Relaxed crystal structures

BaThO3 (Pm-3m), relaxed in HSE06:
{"group": "Pm-3m", "cell": {"a": 4.564}, "sites": [["Ba", "1a", 0, 0, 0], ["Th", "1b", 0.5, 0.5, 0.5], ["O", "3c", 0, 0.5, 0.5]]}

ThO(OH)Cl (P3m1), relaxed in HSE06:
{"group": "P3m1", "cell": {"a": 3.898, "c": 6.624}, "sites": [["Th", "1a", 0, 0, 0.5], ["O", "1b", "1/3", "2/3", 0.4816], ["O", "1c", "2/3", "1/3", 0.6951], ["H", "1c", "2/3", "1/3", 0.8413], ["Cl", "1c", "2/3", "1/3", 0.184]]}

BeTh2O5 (Cm), relaxed in HSE06:
{"group": "Cm", "cell": {"a": 6.991, "b": 3.925, "c": 7.67, "beta": 89.12}, "sites": [["Th", "2a", 0.333, 0, 0.203], ["Th", "2a", 0.6812, 0, 0.787], ["O", "2a", 0.3374, 0, 0.8915], ["O", "2a", 0.6676, 0, 0.0913], ["O", "2a", -0.0061, 0, 0.3048], ["O", "2a", -0.0022, 0, 0.6889], ["O", "2a", 0.2845, 0, 0.4987], ["Be", "2a", 0.0676, 0, 0.4952]]}

ThO2 (P-3m1), relaxed in HSE06:
{"group": "P-3m1", "cell": {"a": 3.716, "c": 5.845}, "sites": [["Th", "1a", 0, 0, 0], ["O", "2d", "1/3", "2/3", 0.1546]]}

SrThO3 (Pm-3m), relaxed in HSE06:
{"group": "Pm-3m", "cell": {"a": 4.534}, "sites": [["Sr", "1a", 0, 0, 0], ["Th", "1b", 0.5, 0.5, 0.5], ["O", "3c", 0, 0.5, 0.5]]}
